Relaxed crystal structures

Ba24MoTe15O72 (P3m1), relaxed in r2SCAN:
{"group": "P3m1", "cell": {"a": 11.75, "c": 14.324}, "sites": [["Ba", "1a", 0, 0, 0], ["Ba", "1a", 0, 0, 0.3077], ["Ba", "1a", 0, 0, 0.6214], ["Ba", "1b", "1/3", "2/3", 0.1194], ["Ba", "1b", "1/3", "2/3", 0.4946], ["Ba", "1b", "1/3", "2/3", 0.8094], ["Ba", "3d", 0.4981, 0.5019, 0.6216], ["Ba", "3d", 0.5008, 0.4992, 0.9985], ["Ba", "3d", 0.5023, 0.4977, 0.3061], ["Ba", "3d", 0.831, 0.169, 0.1212], ["Ba", "3d", 0.8334, 0.1666, 0.8079], ["Ba", "3d", 0.8357, 0.1643, 0.4964], ["Mo", "1c", "2/3", "1/3", 0.4144], ["Te", "1c", "2/3", "1/3", 0.2105], ["Te", "1c", "2/3", "1/3", 0.7035], ["Te", "1c", "2/3", "1/3", 0.905], ["Te", "3d", 0.1667, 0.8333, 0.2082], ["Te", "3d", 0.1669, 0.8331, 0.4091], ["Te", "3d", 0.1666, 0.8334, 0.708], ["Te", "3d", 0.1666, 0.8334, 0.9092], ["O", "3d", 0.0851, 0.9149, 0.15], ["O", "3d", 0.0851, 0.9149, 0.4677], ["O", "3d", 0.0954, 0.9046, 0.8082], ["O", "3d", 0.238, 0.762, 0.309], ["O", "3d", 0.2483, 0.7517, 0.6493], ["O", "3d", 0.2484, 0.7516, 0.9672], ["O", "3d", 0.5856, 0.4144, 0.1473], ["O", "3d", 0.5869, 0.4131, 0.4656], ["O", "3d", 0.5954, 0.4046, 0.8036], ["O", "3d", 0.7387, 0.2613, 0.3051], ["O", "3d", 0.7481, 0.2519, 0.6442], ["O", "3d", 0.7483, 0.2517, 0.9631], ["O", "6e", 0.0034, 0.2516, 0.6493], ["O", "6e", 0.0032, 0.2519, 0.9673], ["O", "6e", 0.0241, 0.262, 0.3089], ["O", "6e", 0.0842, 0.4146, 0.4676], ["O", "6e", 0.0852, 0.4153, 0.15], ["O", "6e", 0.0954, 0.4047, 0.808]]}

Ba24PoTe15O72 (P3m1), relaxed in r2SCAN:
{"group": "P3m1", "cell": {"a": 11.771, "c": 14.366}, "sites": [["Ba", "1a", 0, 0, 0], ["Ba", "1a", 0, 0, 0.3092], ["Ba", "1a", 0, 0, 0.6222], ["Ba", "1b", "1/3", "2/3", 0.1194], ["Ba", "1b", "1/3", "2/3", 0.4982], ["Ba", "1b", "1/3", "2/3", 0.8099], ["Ba", "3d", 0.4994, 0.5006, 0.3077], ["Ba", "3d", 0.4991, 0.5009, 0.6213], ["Ba", "3d", 0.5003, 0.4997, 0.9985], ["Ba", "3d", 0.8327, 0.1673, 0.1206], ["Ba", "3d", 0.8332, 0.1668, 0.8095], ["Ba", "3d", 0.8358, 0.1642, 0.5003], ["Po", "1c", "2/3", "1/3", 0.4121], ["Te", "1c", "2/3", "1/3", 0.2058], ["Te", "1c", "2/3", "1/3", 0.7076], ["Te", "1c", "2/3", "1/3", 0.9082], ["Te", "3d", 0.1666, 0.8334, 0.209], ["Te", "3d", 0.1668, 0.8332, 0.4097], ["Te", "3d", 0.1666, 0.8334, 0.7095], ["Te", "3d", 0.1666, 0.8334, 0.9101], ["O", "3d", 0.085, 0.915, 0.1509], ["O", "3d", 0.0851, 0.9149, 0.4682], ["O", "3d", 0.0955, 0.9045, 0.8095], ["O", "3d", 0.2379, 0.7621, 0.309], ["O", "3d", 0.2481, 0.7519, 0.6511], ["O", "3d", 0.2482, 0.7518, 0.968], ["O", "3d", 0.5789, 0.4211, 0.4696], ["O", "3d", 0.5852, 0.4148, 0.1467], ["O", "3d", 0.5955, 0.4045, 0.8076], ["O", "3d", 0.7397, 0.2603, 0.3026], ["O", "3d", 0.7481, 0.2519, 0.6488], ["O", "3d", 0.7483, 0.2517, 0.966], ["O", "6e", 0.0034, 0.2517, 0.9681], ["O", "6e", 0.0036, 0.2513, 0.6511], ["O", "6e", 0.0245, 0.2623, 0.3095], ["O", "6e", 0.0851, 0.4147, 0.1505], ["O", "6e", 0.0857, 0.4152, 0.4681], ["O", "6e", 0.0954, 0.4043, 0.8095]]}

Rb2NaPoO3(OH)3 (R3), no spin, relaxed in r2SCAN:
{"group": "R3", "cell": {"a": 6.242, "c": 16.253}, "sites": [["Po", "3a", 0, 0, 0.015], ["Na", "3a", 0, 0, 0.4751], ["Rb", "3a", 0, 0, 0.2473], ["Rb", "3a", 0, 0, 0.7791], ["O", "9b", 0.208, -0.1083, 0.0706], ["O", "9b", -0.1756, 0.1353, -0.0741], ["H", "9b", -0.128, 0.2903, -0.0466]]}

Rb2NaH3SeO6 (R3), no spin, relaxed in r2SCAN:
{"group": "R3", "cell": {"a": 5.971, "c": 15.693}, "sites": [["Se", "3a", 0, 0, 0.015], ["Na", "3a", 0, 0, 0.4702], ["Rb", "3a", 0, 0, 0.2363], ["Rb", "3a", 0, 0, 0.7754], ["O", "9b", 0.1675, -0.1227, 0.0651], ["O", "9b", -0.1577, 0.1367, -0.0708], ["H", "9b", -0.1087, 0.2951, -0.0403]]}

Rb2Na(SO3)(OH)3 (R3), no spin, relaxed in r2SCAN:
{"group": "R3", "cell": {"a": 5.863, "c": 15.511}, "sites": [["S", "3a", 0, 0, 0.017], ["Na", "3a", 0, 0, 0.4722], ["Rb", "3a", 0, 0, 0.2354], ["Rb", "3a", 0, 0, 0.771], ["O", "9b", 0.1515, -0.1205, 0.0552], ["O", "9b", -0.1691, 0.1394, -0.0805], ["H", "9b", -0.1222, 0.3012, -0.0508]]}

Rb2NaCrO3(OH)3 (R3), no spin, relaxed in r2SCAN:
{"group": "R3", "cell": {"a": 5.911, "c": 15.611}, "sites": [["Cr", "3a", 0, 0, 0.017], ["Na", "3a", 0, 0, 0.4825], ["Rb", "3a", 0, 0, 0.2418], ["Rb", "3a", 0, 0, 0.7763], ["O", "9b", 0.1662, -0.1238, 0.0618], ["O", "9b", -0.1676, 0.1435, -0.0761], ["H", "9b", -0.1276, 0.3081, -0.0508]]}

Ba24Te15SeO72 (P3m1), relaxed in r2SCAN:
{"group": "P3m1", "cell": {"a": 11.731, "c": 14.329}, "sites": [["Ba", "1a", 0, 0, 0], ["Ba", "1a", 0, 0, 0.3086], ["Ba", "1a", 0, 0, 0.6194], ["Ba", "1b", "1/3", "2/3", 0.1206], ["Ba", "1b", "1/3", "2/3", 0.4972], ["Ba", "1b", "1/3", "2/3", 0.8085], ["Ba", "3d", 0.4995, 0.5005, 0.9965], ["Ba", "3d", 0.5001, 0.4999, 0.6188], ["Ba", "3d", 0.5014, 0.4986, 0.3085], ["Ba", "3d", 0.8308, 0.1692, 0.1228], ["Ba", "3d", 0.8329, 0.1671, 0.4983], ["Ba", "3d", 0.8335, 0.1665, 0.8094], ["Te", "1c", "2/3", "1/3", 0.4049], ["Te", "1c", "2/3", "1/3", 0.7092], ["Te", "1c", "2/3", "1/3", 0.9105], ["Te", "3d", 0.1667, 0.8333, 0.2079], ["Te", "3d", 0.1667, 0.8333, 0.4089], ["Te", "3d", 0.1668, 0.8332, 0.7085], ["Te", "3d", 0.1666, 0.8334, 0.9097], ["Se", "1c", "2/3", "1/3", 0.2079], ["O", "3d", 0.085, 0.915, 0.1498], ["O", "3d", 0.085, 0.915, 0.4675], ["O", "3d", 0.0954, 0.9046, 0.809], ["O", "3d", 0.238, 0.762, 0.308], ["O", "3d", 0.2484, 0.7516, 0.6498], ["O", "3d", 0.2486, 0.7514, 0.9679], ["O", "3d", 0.5853, 0.4147, 0.4655], ["O", "3d", 0.5914, 0.4086, 0.1542], ["O", "3d", 0.5953, 0.4047, 0.8099], ["O", "3d", 0.7369, 0.2631, 0.3052], ["O", "3d", 0.7483, 0.2517, 0.6506], ["O", "3d", 0.7485, 0.2515, 0.9688], ["O", "6e", 0.0032, 0.2517, 0.65], ["O", "6e", 0.0032, 0.2523, 0.9681], ["O", "6e", 0.0238, 0.262, 0.3085], ["O", "6e", 0.0842, 0.415, 0.1496], ["O", "6e", 0.085, 0.4153, 0.4673], ["O", "6e", 0.0954, 0.4049, 0.809]]}

Ba24Te15SO72 (P3m1), relaxed in r2SCAN:
{"group": "P3m1", "cell": {"a": 11.721, "c": 14.306}, "sites": [["Ba", "1a", 0, 0, 0], ["Ba", "1a", 0, 0, 0.3083], ["Ba", "1a", 0, 0, 0.6177], ["Ba", "1b", "1/3", "2/3", 0.1204], ["Ba", "1b", "1/3", "2/3", 0.4942], ["Ba", "1b", "1/3", "2/3", 0.8098], ["Ba", "3d", 0.4978, 0.5022, 0.624], ["Ba", "3d", 0.5007, 0.4993, 0.9991], ["Ba", "3d", 0.5034, 0.4966, 0.3071], ["Ba", "3d", 0.8307, 0.1693, 0.1206], ["Ba", "3d", 0.8318, 0.1682, 0.492], ["Ba", "3d", 0.8337, 0.1663, 0.8073], ["Te", "1c", "2/3", "1/3", 0.2149], ["Te", "1c", "2/3", "1/3", 0.7023], ["Te", "1c", "2/3", "1/3", 0.9043], ["Te", "3d", 0.1667, 0.8333, 0.2087], ["Te", "3d", 0.167, 0.833, 0.4098], ["Te", "3d", 0.1665, 0.8335, 0.7075], ["Te", "3d", 0.1667, 0.8333, 0.9091], ["S", "1c", "2/3", "1/3", 0.4153], ["O", "3d", 0.085, 0.915, 0.1503], ["O", "3d", 0.0851, 0.9149, 0.4678], ["O", "3d", 0.0954, 0.9046, 0.8081], ["O", "3d", 0.2381, 0.7619, 0.31], ["O", "3d", 0.2487, 0.7513, 0.6493], ["O", "3d", 0.2485, 0.7515, 0.9675], ["O", "3d", 0.5858, 0.4142, 0.1497], ["O", "3d", 0.5952, 0.4048, 0.8027], ["O", "3d", 0.5982, 0.4018, 0.4571], ["O", "3d", 0.7379, 0.2621, 0.3091], ["O", "3d", 0.7484, 0.2516, 0.6435], ["O", "3d", 0.7484, 0.2516, 0.9628], ["O", "6e", 0.003, 0.2524, 0.6489], ["O", "6e", 0.003, 0.2519, 0.9673], ["O", "6e", 0.0238, 0.262, 0.3094], ["O", "6e", 0.0833, 0.4149, 0.4682], ["O", "6e", 0.0852, 0.4156, 0.1505], ["O", "6e", 0.0954, 0.4051, 0.8079]]}

Ba24CrTe15O72 (P3m1), relaxed in r2SCAN:
{"group": "P3m1", "cell": {"a": 11.734, "c": 14.289}, "sites": [["Ba", "1a", 0, 0, 0], ["Ba", "1a", 0, 0, 0.3076], ["Ba", "1a", 0, 0, 0.6191], ["Ba", "1b", "1/3", "2/3", 0.1201], ["Ba", "1b", "1/3", "2/3", 0.4935], ["Ba", "1b", "1/3", "2/3", 0.8096], ["Ba", "3d", 0.4975, 0.5025, 0.6235], ["Ba", "3d", 0.5009, 0.4991, 0.9991], ["Ba", "3d", 0.5034, 0.4966, 0.3064], ["Ba", "3d", 0.8303, 0.1697, 0.1215], ["Ba", "3d", 0.8335, 0.1665, 0.4924], ["Ba", "3d", 0.8337, 0.1663, 0.8072], ["Cr", "1c", "2/3", "1/3", 0.4164], ["Te", "1c", "2/3", "1/3", 0.216], ["Te", "1c", "2/3", "1/3", 0.7013], ["Te", "1c", "2/3", "1/3", 0.9035], ["Te", "3d", 0.1667, 0.8333, 0.2082], ["Te", "3d", 0.167, 0.833, 0.4095], ["Te", "3d", 0.1665, 0.8335, 0.7073], ["Te", "3d", 0.1667, 0.8333, 0.9091], ["O", "3d", 0.0851, 0.9149, 0.1499], ["O", "3d", 0.0851, 0.9149, 0.4676], ["O", "3d", 0.0954, 0.9046, 0.8079], ["O", "3d", 0.2381, 0.7619, 0.3094], ["O", "3d", 0.2485, 0.7515, 0.6489], ["O", "3d", 0.2485, 0.7515, 0.9673], ["O", "3d", 0.586, 0.414, 0.15], ["O", "3d", 0.5922, 0.4078, 0.463], ["O", "3d", 0.5953, 0.4047, 0.8016], ["O", "3d", 0.7385, 0.2615, 0.3094], ["O", "3d", 0.7482, 0.2518, 0.6418], ["O", "3d", 0.7483, 0.2517, 0.962], ["O", "6e", 0.0031, 0.252, 0.6487], ["O", "6e", 0.003, 0.252, 0.9672], ["O", "6e", 0.0239, 0.262, 0.3091], ["O", "6e", 0.0836, 0.4147, 0.4679], ["O", "6e", 0.0852, 0.4155, 0.1501], ["O", "6e", 0.0954, 0.4049, 0.8076]]}
